Relaxed structures from a DFT study of these cases:
- an O vacancy with added Cl near the interface of amorphous Al2O3 on amorphous InGaZnO4
- an O vacancy near the interface of amorphous Al2O3 on amorphous InGaZnO4

They can include metastable forms and reference structures, such as a clean host or a free molecule. Learned potentials proposed many of the starting structures, and made any amorphous part.

A periodic cell (Al52ClGa20In20O157Zn20, net moment 1 μB), relaxed in r2SCAN:
270
Lattice="11 0 0 0 11 0 0 0 25.6374" pbc="T T T"
O 7.578 9.488 0.205
O 0.286 9.923 0.217
Ga 8.292 3.763 0.298
In 2.564 3.958 0.485
O 5.687 7.187 0.619
Zn 6.982 0.266 0.702
Zn 3.558 0.549 0.687
In 9.417 9.102 1.034
Ga 5.687 5.305 1.051
O 8.958 5.345 1.062
In 3.569 7.521 1.08
O 1.389 7.729 1.126
O 5.844 3.241 1.153
In 10.943 6.153 1.168
O 3.834 5.39 1.306
O 3.082 2.216 1.633
O 9.085 2.676 1.586
Zn 10.987 2.904 1.636
O 3.337 9.825 1.593
O 0.405 0.978 1.724
Zn 1.46 9.655 1.833
O 0.927 4.487 2.163
O 5.815 0.3 2.342
O 8.768 10.639 2.406
O 9.636 7.559 2.512
Ga 5.772 2.134 2.551
O 6.386 5.573 2.826
Zn 8.431 5.841 2.92
Ga 10.345 0.317 3.058
O 4.277 7.716 3.08
Ga 2.825 2.041 3.428
Zn 8.844 2.902 3.486
O 0.378 9.746 3.476
In 4.251 9.899 3.495
O 1.038 6.74 3.69
O 7.142 2.128 3.794
O 4.575 2.709 3.865
Zn 4.96 4.723 3.918
Ga 1.319 4.9 3.959
Ga 10.715 7.998 3.959
In 7.354 10.946 4.096
O 2.887 0.385 4.17
O 9.368 4.58 4.215
O 1.613 3.036 4.333
Zn 2.856 7.144 4.277
In 6.015 7.343 4.265
O 10.092 1.491 4.447
O 3.19 5.215 4.545
O 6.008 9.411 4.461
O 7.924 6.924 4.934
Zn 1.571 10.198 5.028
O 2.943 8.858 5.13
O 8.763 10.077 5.408
Ga 5.726 2.465 5.455
O 6.156 4.281 5.472
Zn 0.115 2.983 5.617
O 10.65 8.159 5.761
O 6.588 0.93 5.91
O 0.842 4.943 5.897
In 8.264 5.024 5.903
O 5.042 6.862 6.104
In 9.777 0.549 6.428
In 2.795 4.097 6.368
In 8.633 8.267 6.527
O 4.158 2.379 6.559
Zn 0.266 6.57 6.735
O 0.824 10.77 6.732
In 3.861 8.317 6.939
Zn 2.751 0.961 7.048
O 9.736 2.638 6.984
O 1.513 2.547 7.124
Zn 5.634 5.42 7.308
O 9.354 6.351 7.339
O 4.136 10.432 7.31
O 1.73 7.71 7.633
In 6.333 10.846 7.628
O 7.389 4.44 7.726
O 7.026 8.85 7.772
Ga 0.816 9.329 7.916
O 4.001 4.549 8.036
O 8.426 0.426 8.083
In 8.079 2.569 8.395
Ga 4.43 2.737 8.499
O 6.076 1.873 8.608
In 0.263 3.079 8.717
O 10.128 9.073 8.667
Zn 8.416 5.612 8.938
O 3.313 1.234 9.1
O 4.187 8.357 9.054
O 5.974 6.152 9.219
Ga 3.862 10.265 9.216
O 1.955 9.818 9.372
O 10.924 1.178 9.539
O 9.445 3.933 9.486
Zn 2.264 7.639 9.597
In 6.313 8.197 9.639
O 5.665 10.421 9.862
In 9.349 10.899 9.903
O 1.705 3.892 9.988
Zn 1.623 0.597 10.094
O 8.315 7.074 10.244
Ga 9.993 7.894 10.161
O 4.626 3.441 10.34
Ga 4.732 5.314 10.264
O 0.518 6.945 10.423
Zn 6.138 1.326 10.531
O 8.098 1.602 10.512
O 3.225 6.399 10.748
Ga 2.965 3.032 11.092
O 9.709 9.341 11.326
In 9.14 3.144 11.425
In 1.284 5.337 11.582
O 2.368 1.397 11.678
O 3.417 9.327 11.859
O 5.453 5.905 11.986
Zn 7.5 6.338 11.975
Ga 4.252 7.487 11.981
O 5.932 8.458 12.002
O 10.931 3.681 12.17
O 5.318 1.2 12.25
Zn 5.08 10.307 12.289
O 8.127 4.595 12.448
O 2.867 4.176 12.517
Cl 10.239 0.858 12.584
Ga 9.804 8.914 13.134
Ga 1.446 1.331 13.205
O 8.321 7.728 13.285
Zn 4.401 4.849 13.403
Ga 2.355 9.074 13.367
O 3.289 7.302 13.52
O 0.58 8.29 13.473
Ga 5.99 1.976 13.731
O 0.633 5.572 13.654
Ga 6.705 8.435 13.813
O 7.846 2.145 13.906
Al 0.001 3.976 13.913
O 5.912 3.789 13.995
O 1.695 10.749 13.998
Al 7.782 4.03 14.089
O 6.291 10.192 14.104
O 1.009 2.596 14.377
Al 0.684 6.953 14.662
O 9.513 9.922 14.659
O 9.501 3.852 14.864
In 9.244 1.022 15.024
O 7.476 5.54 15.068
O 3.171 9.172 15.149
Al 3.692 7.457 15.345
O 5.756 7.582 15.254
O 5.321 1.421 15.414
O 4.162 5.651 15.351
O 10.24 7.196 15.628
Al 6.168 10.892 15.715
O 2.009 6.736 15.759
Al 2.04 10.38 15.762
O 3.084 3.377 15.87
Al 5.85 5.664 15.864
Al 2.503 5.034 16.136
Al 8.671 6.453 16.052
Al 9.868 8.928 16.112
Al 1.417 2.525 16.164
O 7.795 0.229 16.341
O 2.253 0.993 16.34
O 0.71 4.249 16.363
O 8.215 8.199 16.386
O 0.507 9.631 16.403
O 10.554 1.868 16.477
Al 4.606 2.729 16.457
Al 9.88 3.594 16.7
O 5.763 4.063 16.796
O 5.532 9.711 16.83
Al 6.539 8.191 16.963
O 8.087 2.757 17.236
O 8.931 5.116 17.215
O 3.981 7.627 17.325
O 6.649 6.365 17.398
Al 7.301 4.275 17.641
O 2.741 10.134 17.691
Al 7.875 1.133 17.861
O 2.603 5.198 17.904
Al 4.203 9.27 17.884
O 4.29 1.909 17.972
O 1.542 2.536 18.128
Al 0.99 9.555 18.127
Al 2.634 1.031 18.194
Al 2.762 6.86 18.38
O 10.294 3.473 18.544
Al 1.146 4.309 18.556
O 1.388 7.921 18.589
O 10.187 9.066 18.565
O 6.461 0.506 18.695
Al 10.889 1.778 18.731
O 6.769 8.483 18.738
O 9.33 0.789 18.79
O 0.877 0.183 18.86
O 0.104 5.732 18.856
Al 9.46 5.019 19.244
Al 7.21 6.763 19.166
O 7.478 4.696 19.349
Al 10.696 7.404 19.288
O 8.943 6.806 19.363
Al 5.096 1.473 19.523
O 4.56 9.312 19.656
Al 9.479 10.267 19.682
Al 6.381 9.937 19.83
O 3.332 0.832 19.927
O 3.468 6.742 19.995
O 1.846 4.255 20.327
O 5.954 6.358 20.354
O 0.439 1.887 20.502
O 5.988 2.768 20.467
O 7.994 10.169 20.539
Al 0.982 0.173 20.753
Al 6.152 4.592 20.79
Al 4.863 7.732 20.782
O 2.047 9.719 20.842
O 5.563 0.315 20.923
O 9.786 4.686 20.966
O 0.113 7.439 21.01
Al 3.748 10.398 21.001
Al 2.944 5.45 21.062
O 10.448 10.343 21.103
Al 1.304 3.012 21.471
O 6.226 8.746 21.473
O 4.374 4.54 21.619
Al 6.601 1.632 21.835
Al 0.076 5.759 21.84
Al 1.661 8.152 21.783
O 3.633 8.308 22.013
O 8.263 2.327 22.248
O 1.853 6.282 22.176
Al 7.596 9.604 22.168
O 7.185 4.842 22.297
Al 8.861 4.18 22.397
O 2.691 2.443 22.486
O 1.014 0.427 22.56
O 0.478 3.994 22.65
O 3.864 10.928 22.791
Al 4.141 3.353 22.912
Al 10.611 10.224 22.895
O 6.997 0.095 23.031
O 9.068 9.069 23.01
O 5.606 2.38 23.13
O 9.793 5.927 23.106
Al 2.473 0.859 23.323
O 0.764 8.831 23.276
O 5.024 6.451 23.529
Al 4.152 7.924 23.638
Al 6.572 5.766 23.69
Al 9.283 7.45 23.773
Al 5.353 10.839 23.765
Al 8.706 1.718 23.873
O 10 0.532 24.189
O 9.316 3.538 24.188
O 7.576 7.166 24.182
O 5.369 9.128 24.25
Al 0.096 3.958 24.334
O 4.055 3.482 24.674
O 2.835 8.05 24.764
O 2.154 0.56 24.983
Al 5.712 2.648 25.017
Al 1.05 8.39 25.014
O 6.685 4.613 25.07
O 5.204 0.82 25.245
O 7.505 1.962 25.176
O 0.992 5.175 25.209
O 10.269 7.666 25.232
Al 6.566 8.229 25.198
O 0.584 2.595 25.336
Al 0.446 0.76 25.5

A periodic cell (Al52ClGa20In20O157Zn20, charge +1), relaxed in r2SCAN:
270
Lattice="11 0 0 0 11 0 0 0 25.6374" pbc="T T T"
O 7.571 9.482 0.216
O 0.274 9.919 0.239
Ga 8.293 3.754 0.304
In 2.569 3.953 0.489
O 5.693 7.189 0.643
Zn 6.954 0.254 0.683
Zn 3.546 0.54 0.677
In 9.409 9.093 1.04
Ga 5.69 5.305 1.056
O 8.965 5.332 1.078
In 3.571 7.514 1.078
O 1.389 7.723 1.133
O 5.849 3.234 1.162
In 10.944 6.148 1.16
O 3.837 5.384 1.322
O 3.084 2.204 1.635
O 9.083 2.664 1.596
Zn 10.986 2.9 1.635
O 3.336 9.823 1.604
O 0.41 0.977 1.737
Zn 1.46 9.646 1.838
O 0.923 4.483 2.173
O 5.822 0.288 2.352
O 8.78 10.617 2.438
O 9.636 7.551 2.523
Ga 5.779 2.121 2.554
O 6.39 5.57 2.841
Zn 8.437 5.828 2.926
Ga 10.354 0.31 3.067
O 4.284 7.712 3.084
Ga 2.832 2.027 3.428
Zn 8.841 2.892 3.488
O 0.386 9.738 3.488
In 4.26 9.893 3.496
O 1.04 6.731 3.707
O 7.143 2.114 3.807
O 4.582 2.697 3.87
Zn 4.963 4.709 3.917
Ga 1.326 4.891 3.961
Ga 10.719 7.992 3.962
In 7.362 10.931 4.104
O 2.901 0.378 4.189
O 9.357 4.563 4.235
O 1.629 3.026 4.344
Zn 2.86 7.136 4.269
In 6.018 7.335 4.265
O 10.097 1.478 4.465
O 3.196 5.206 4.549
O 6.012 9.402 4.474
O 7.92 6.918 4.955
Zn 1.58 10.187 5.027
O 2.945 8.844 5.133
O 8.761 10.068 5.436
Ga 5.738 2.448 5.455
O 6.157 4.267 5.483
Zn 0.116 2.965 5.615
O 10.646 8.143 5.765
O 6.613 0.924 5.927
O 0.843 4.92 5.901
In 8.253 5.016 5.913
O 5.05 6.848 6.106
In 9.778 0.538 6.444
In 2.798 4.06 6.351
In 8.641 8.253 6.543
O 4.17 2.352 6.557
Zn 0.269 6.551 6.722
O 0.818 10.75 6.724
In 3.863 8.297 6.935
Zn 2.768 0.94 7.039
O 9.741 2.622 6.999
O 1.516 2.521 7.122
Zn 5.627 5.398 7.313
O 9.359 6.331 7.346
O 4.148 10.406 7.298
O 1.728 7.692 7.623
In 6.342 10.826 7.631
O 7.397 4.421 7.738
O 7.038 8.828 7.783
Ga 0.816 9.311 7.905
O 3.99 4.525 8.018
O 8.431 0.408 8.099
In 8.085 2.554 8.421
Ga 4.433 2.721 8.5
O 6.083 1.865 8.619
In 0.262 3.059 8.711
O 10.125 9.06 8.65
Zn 8.43 5.583 8.949
O 4.186 8.336 9.046
O 3.329 1.2 9.078
O 5.955 6.132 9.214
Ga 3.871 10.24 9.205
O 1.958 9.794 9.355
O 10.945 1.138 9.483
O 9.456 3.907 9.512
Zn 2.25 7.612 9.588
In 6.302 8.171 9.639
O 5.692 10.395 9.82
In 9.367 10.899 9.912
O 1.675 3.881 9.994
Zn 1.643 0.581 10.068
Ga 9.978 7.879 10.143
O 8.299 7.062 10.225
O 4.601 3.437 10.331
Ga 4.716 5.305 10.272
O 0.493 6.923 10.399
Zn 6.153 1.292 10.53
O 8.114 1.593 10.514
O 3.208 6.388 10.742
Ga 2.947 3.04 11.099
O 9.664 9.325 11.297
In 9.161 3.125 11.474
O 2.374 1.386 11.646
In 1.234 5.317 11.597
O 3.416 9.325 11.838
O 5.438 5.901 11.982
Zn 7.489 6.337 11.976
Ga 4.239 7.48 11.969
O 5.928 8.448 11.973
O 5.308 1.184 12.227
O 10.93 3.667 12.253
Zn 5.059 10.296 12.325
O 8.096 4.588 12.418
Cl 10.245 0.813 12.529
O 2.849 4.179 12.521
Ga 9.79 8.928 13.121
Ga 1.435 1.299 13.16
O 8.312 7.736 13.266
Zn 4.386 4.845 13.407
O 0.562 8.304 13.444
Ga 2.351 9.068 13.353
O 3.277 7.308 13.506
O 0.602 5.602 13.631
Ga 5.98 1.97 13.708
O 7.839 2.13 13.833
Ga 6.697 8.428 13.806
O 5.901 3.78 13.984
Al 0.046 3.99 14.04
O 1.704 10.735 13.976
Al 7.765 4.028 14.066
O 6.265 10.181 14.09
O 0.992 2.514 14.356
Al 0.666 6.975 14.646
O 9.5 9.944 14.639
O 9.452 3.802 14.853
In 9.238 1.053 15.003
O 7.468 5.549 15.044
O 3.175 9.174 15.137
O 5.746 7.581 15.241
O 4.149 5.653 15.335
Al 3.679 7.459 15.337
O 5.312 1.422 15.391
O 10.223 7.215 15.611
O 1.994 6.749 15.738
Al 2.041 10.38 15.747
Al 6.155 10.894 15.704
O 3.077 3.38 15.843
Al 5.841 5.67 15.847
Al 8.654 6.469 16.04
Al 1.418 2.518 16.127
O 0.669 4.251 16.102
Al 2.466 5.033 16.095
Al 9.854 8.947 16.095
O 7.783 0.253 16.316
O 2.255 0.991 16.33
Al 4.6 2.738 16.434
O 8.199 8.219 16.365
O 0.5 9.637 16.383
O 10.546 1.869 16.49
Al 9.852 3.595 16.681
O 5.759 4.072 16.778
O 5.522 9.712 16.821
Al 6.53 8.196 16.957
O 8.083 2.773 17.238
O 8.932 5.13 17.197
O 3.968 7.617 17.317
O 6.653 6.368 17.382
Al 7.293 4.294 17.631
O 2.735 10.133 17.678
Al 7.866 1.142 17.847
O 2.528 5.19 17.868
Al 4.191 9.263 17.874
O 4.289 1.923 17.954
O 1.536 2.572 18.081
Al 0.982 9.563 18.108
Al 2.631 1.044 18.172
Al 2.736 6.85 18.362
O 10.315 3.5 18.513
O 1.378 7.93 18.58
O 10.182 9.081 18.557
O 6.455 0.513 18.683
Al 10.881 1.782 18.68
Al 1.159 4.298 18.662
O 6.755 8.484 18.732
O 0.879 0.198 18.834
O 9.321 0.8 18.777
O 0.116 5.734 18.893
Al 9.457 5.031 19.236
Al 7.207 6.767 19.162
O 7.478 4.712 19.34
O 8.943 6.817 19.347
Al 10.694 7.419 19.289
Al 5.096 1.49 19.506
O 4.546 9.318 19.648
Al 9.469 10.279 19.672
Al 6.371 9.943 19.821
O 3.325 0.856 19.908
O 3.458 6.723 19.973
O 1.875 4.235 20.361
O 5.949 6.364 20.352
O 0.444 1.907 20.463
O 5.986 2.779 20.465
O 7.985 10.172 20.53
Al 0.976 0.188 20.731
Al 6.152 4.601 20.794
Al 4.848 7.738 20.764
O 2.051 9.738 20.847
O 5.551 0.327 20.91
O 9.778 4.692 20.959
O 0.104 7.46 21.015
Al 3.747 10.431 20.979
Al 2.95 5.46 21.084
O 10.445 10.357 21.089
Al 1.297 2.99 21.494
O 6.208 8.755 21.468
O 4.38 4.553 21.64
Al 6.597 1.637 21.832
Al 0.061 5.769 21.835
Al 1.658 8.163 21.784
O 3.616 8.267 22.011
O 1.832 6.279 22.177
Al 7.588 9.604 22.158
O 8.262 2.329 22.253
O 7.186 4.845 22.302
Al 8.865 4.181 22.399
O 0.998 0.463 22.541
O 2.693 2.445 22.505
O 0.451 3.979 22.65
O 3.856 10.92 22.782
Al 4.143 3.356 22.922
Al 10.605 10.236 22.882
O 6.988 0.093 23.024
O 9.063 9.072 23.001
O 5.606 2.379 23.135
O 9.787 5.929 23.106
Al 2.465 0.849 23.319
O 0.766 8.855 23.28
O 5.023 6.444 23.576
Al 4.145 7.915 23.639
Al 6.575 5.762 23.699
Al 9.279 7.455 23.769
Al 5.346 10.832 23.756
Al 8.703 1.716 23.876
O 9.998 0.53 24.193
O 9.311 3.536 24.203
O 7.576 7.166 24.189
Al 0.094 3.946 24.339
O 5.361 9.125 24.252
O 4.06 3.479 24.686
O 2.83 8.052 24.77
O 2.142 0.536 24.977
Al 5.711 2.642 25.022
Al 1.046 8.397 25.016
O 6.691 4.612 25.086
O 5.197 0.811 25.244
O 7.5 1.953 25.182
O 0.996 5.162 25.213
O 10.268 7.665 25.232
Al 6.558 8.224 25.199
O 0.586 2.586 25.345
Al 0.438 0.752 25.506

A periodic cell (Al52ClGa20In20O157Zn20, charge +1), relaxed in HSE06:
270
Lattice="11 0 0 0 11 0 0 0 25.6374" pbc="T T T"
O 7.575 9.469 0.219
O 0.257 9.912 0.229
Ga 8.299 3.758 0.295
In 2.585 3.961 0.484
O 5.684 7.201 0.621
Zn 6.923 0.234 0.656
Zn 3.537 0.554 0.665
Ga 5.686 5.32 1.046
In 9.406 9.081 1.037
O 8.981 5.332 1.062
In 10.953 6.14 1.137
In 3.572 7.526 1.06
O 1.391 7.718 1.113
O 5.844 3.235 1.16
O 3.836 5.402 1.289
O 3.062 2.218 1.631
O 9.083 2.686 1.601
Zn 10.992 2.896 1.611
O 3.335 9.83 1.594
O 0.394 0.965 1.722
Zn 1.458 9.653 1.814
O 0.916 4.487 2.177
O 5.825 0.296 2.334
Ga 5.803 2.119 2.548
O 9.658 7.544 2.505
O 8.797 10.582 2.463
O 6.38 5.589 2.83
Zn 8.439 5.819 2.905
Ga 10.364 0.3 3.068
O 4.286 7.724 3.063
Ga 2.848 2.029 3.426
Zn 8.85 2.876 3.499
O 0.406 9.736 3.481
In 4.263 9.898 3.471
O 1.067 6.732 3.706
O 7.152 2.088 3.809
O 4.601 2.686 3.861
Zn 4.985 4.695 3.925
Ga 10.745 7.987 3.934
Ga 1.353 4.893 3.954
In 7.37 10.926 4.103
O 2.911 0.372 4.163
O 9.315 4.565 4.239
O 1.654 3.03 4.349
Zn 2.882 7.136 4.263
In 6.006 7.35 4.253
O 6.016 9.408 4.423
O 10.119 1.469 4.467
O 3.215 5.202 4.549
O 7.892 6.93 4.95
Zn 1.598 10.181 5.026
O 2.968 8.843 5.133
Ga 5.743 2.436 5.457
O 6.168 4.252 5.485
O 8.748 10.086 5.46
Zn 0.139 2.97 5.631
O 10.627 8.138 5.729
O 6.617 0.917 5.932
O 0.863 4.927 5.889
In 8.231 5.043 5.901
O 5.063 6.87 6.103
In 2.81 4.056 6.341
In 9.79 0.534 6.448
In 8.635 8.251 6.505
O 4.184 2.354 6.558
Zn 0.276 6.569 6.7
O 0.825 10.744 6.725
In 3.875 8.313 6.928
O 9.777 2.593 7.021
Zn 2.796 0.957 7.057
O 1.536 2.538 7.138
Zn 5.628 5.411 7.326
O 9.359 6.351 7.319
O 4.181 10.412 7.288
O 1.733 7.718 7.628
In 6.386 10.836 7.639
O 7.425 4.433 7.73
O 7.078 8.841 7.788
Ga 0.844 9.338 7.939
O 3.999 4.519 7.988
O 8.463 0.425 8.12
In 8.11 2.568 8.42
Ga 4.459 2.736 8.506
O 6.114 1.889 8.633
In 0.285 3.04 8.731
O 10.173 9.095 8.706
Zn 8.476 5.597 8.933
O 4.215 8.349 9.023
O 3.365 1.208 9.083
O 5.966 6.142 9.232
Ga 3.912 10.251 9.179
O 2.01 9.812 9.363
O 10.995 1.142 9.536
O 9.477 3.904 9.507
Zn 2.273 7.615 9.588
In 6.316 8.175 9.621
O 5.725 10.395 9.794
In 9.408 10.92 9.928
O 1.663 3.901 10.014
Zn 1.699 0.581 10.111
O 8.331 7.068 10.231
Ga 9.999 7.907 10.178
O 4.59 3.471 10.329
Ga 4.746 5.33 10.319
O 0.511 6.942 10.435
Zn 6.201 1.272 10.537
O 8.158 1.604 10.526
O 3.246 6.425 10.756
Ga 2.946 3.077 11.108
O 9.677 9.351 11.329
In 9.179 3.149 11.473
In 1.232 5.334 11.619
O 2.393 1.427 11.682
O 3.422 9.337 11.893
O 5.46 5.922 12.01
Zn 7.52 6.342 11.988
Ga 4.253 7.504 11.997
O 5.933 8.465 11.988
O 5.365 1.185 12.242
O 10.931 3.691 12.267
O 8.102 4.58 12.434
Zn 5.057 10.309 12.379
O 2.862 4.229 12.514
Cl 10.254 0.841 12.577
Ga 9.795 8.938 13.149
Ga 1.45 1.306 13.191
O 8.314 7.754 13.279
Zn 4.399 4.863 13.428
Ga 2.352 9.063 13.392
O 3.295 7.313 13.534
O 0.564 8.308 13.482
Ga 5.999 1.979 13.733
O 0.605 5.61 13.651
Ga 6.697 8.433 13.821
O 7.849 2.138 13.886
O 5.913 3.787 14
O 1.716 10.741 14.001
Al 0.051 3.999 14.05
Al 7.78 4.031 14.087
O 6.263 10.18 14.123
O 1.022 2.544 14.369
Al 0.665 6.972 14.677
O 9.505 9.949 14.667
O 9.467 3.827 14.871
In 9.233 1.048 15.034
O 7.476 5.549 15.066
O 3.165 9.168 15.168
O 5.757 7.581 15.258
O 5.315 1.427 15.407
O 4.157 5.654 15.361
Al 3.681 7.455 15.361
O 10.219 7.214 15.635
Al 6.155 10.899 15.73
O 1.999 6.74 15.758
Al 2.038 10.381 15.773
O 3.085 3.383 15.87
Al 5.849 5.667 15.863
Al 1.423 2.525 16.145
O 0.681 4.254 16.139
Al 2.473 5.031 16.122
Al 8.649 6.471 16.072
Al 9.858 8.942 16.114
O 7.779 0.26 16.338
O 2.251 0.994 16.349
O 8.204 8.222 16.391
O 0.5 9.634 16.404
O 10.546 1.876 16.487
Al 4.606 2.739 16.456
Al 9.863 3.599 16.693
O 5.768 4.07 16.796
O 5.524 9.711 16.838
Al 6.529 8.194 16.969
O 8.938 5.128 17.219
O 8.092 2.776 17.258
O 3.97 7.618 17.332
O 6.667 6.366 17.391
Al 7.302 4.295 17.643
O 2.734 10.134 17.691
Al 7.869 1.148 17.866
O 2.532 5.193 17.89
Al 4.19 9.264 17.883
O 4.29 1.919 17.97
O 1.537 2.571 18.096
Al 0.984 9.562 18.126
Al 2.632 1.044 18.186
Al 2.737 6.853 18.375
O 10.323 3.501 18.524
O 1.379 7.929 18.596
O 10.188 9.079 18.57
O 6.458 0.517 18.698
Al 10.888 1.785 18.693
Al 1.155 4.3 18.665
O 6.741 8.473 18.744
O 0.879 0.198 18.845
O 9.329 0.801 18.782
O 0.116 5.735 18.906
Al 9.458 5.036 19.241
Al 7.208 6.762 19.172
Al 10.693 7.419 19.299
O 7.474 4.716 19.351
O 8.944 6.817 19.35
Al 5.095 1.483 19.519
O 4.545 9.322 19.654
Al 9.475 10.282 19.674
Al 6.369 9.941 19.829
O 3.329 0.848 19.916
O 3.467 6.724 19.981
O 1.875 4.24 20.366
O 5.953 6.364 20.366
O 0.451 1.906 20.471
O 5.981 2.781 20.472
O 7.988 10.167 20.523
Al 0.973 0.189 20.738
Al 6.15 4.602 20.804
Al 4.855 7.741 20.766
O 2.042 9.737 20.849
O 5.556 0.329 20.92
O 9.775 4.694 20.963
O 0.099 7.458 21.022
Al 3.74 10.418 20.984
Al 2.952 5.463 21.087
O 10.441 10.363 21.094
Al 1.3 2.995 21.494
O 6.21 8.766 21.465
O 4.376 4.552 21.65
Al 6.6 1.645 21.83
Al 0.062 5.768 21.832
Al 1.651 8.163 21.783
O 3.618 8.284 22.004
O 1.832 6.287 22.171
Al 7.591 9.612 22.152
O 8.257 2.339 22.251
O 7.182 4.845 22.31
Al 8.863 4.191 22.402
O 0.994 0.459 22.543
O 2.687 2.444 22.511
O 0.454 3.986 22.646
O 3.85 10.925 22.777
Al 4.143 3.346 22.921
Al 10.601 10.235 22.882
O 7 0.103 23.019
O 9.06 9.072 22.996
O 5.601 2.367 23.135
O 9.786 5.929 23.101
Al 2.457 0.847 23.316
O 0.76 8.853 23.277
O 5.034 6.474 23.563
Al 4.15 7.94 23.631
Al 6.573 5.77 23.701
Al 5.348 10.855 23.732
Al 9.283 7.457 23.761
Al 8.694 1.718 23.867
O 9.986 0.528 24.181
O 9.311 3.538 24.196
O 7.581 7.169 24.181
O 5.37 9.147 24.237
Al 0.095 3.932 24.331
O 4.064 3.479 24.681
O 2.834 8.066 24.762
O 2.13 0.531 24.97
Al 5.713 2.645 25.022
Al 1.043 8.399 25.008
O 6.689 4.625 25.092
O 5.194 0.815 25.231
O 7.5 1.962 25.176
O 1.003 5.13 25.217
O 10.27 7.662 25.223
Al 6.557 8.228 25.179
O 0.568 2.569 25.329
Al 0.424 0.745 25.493
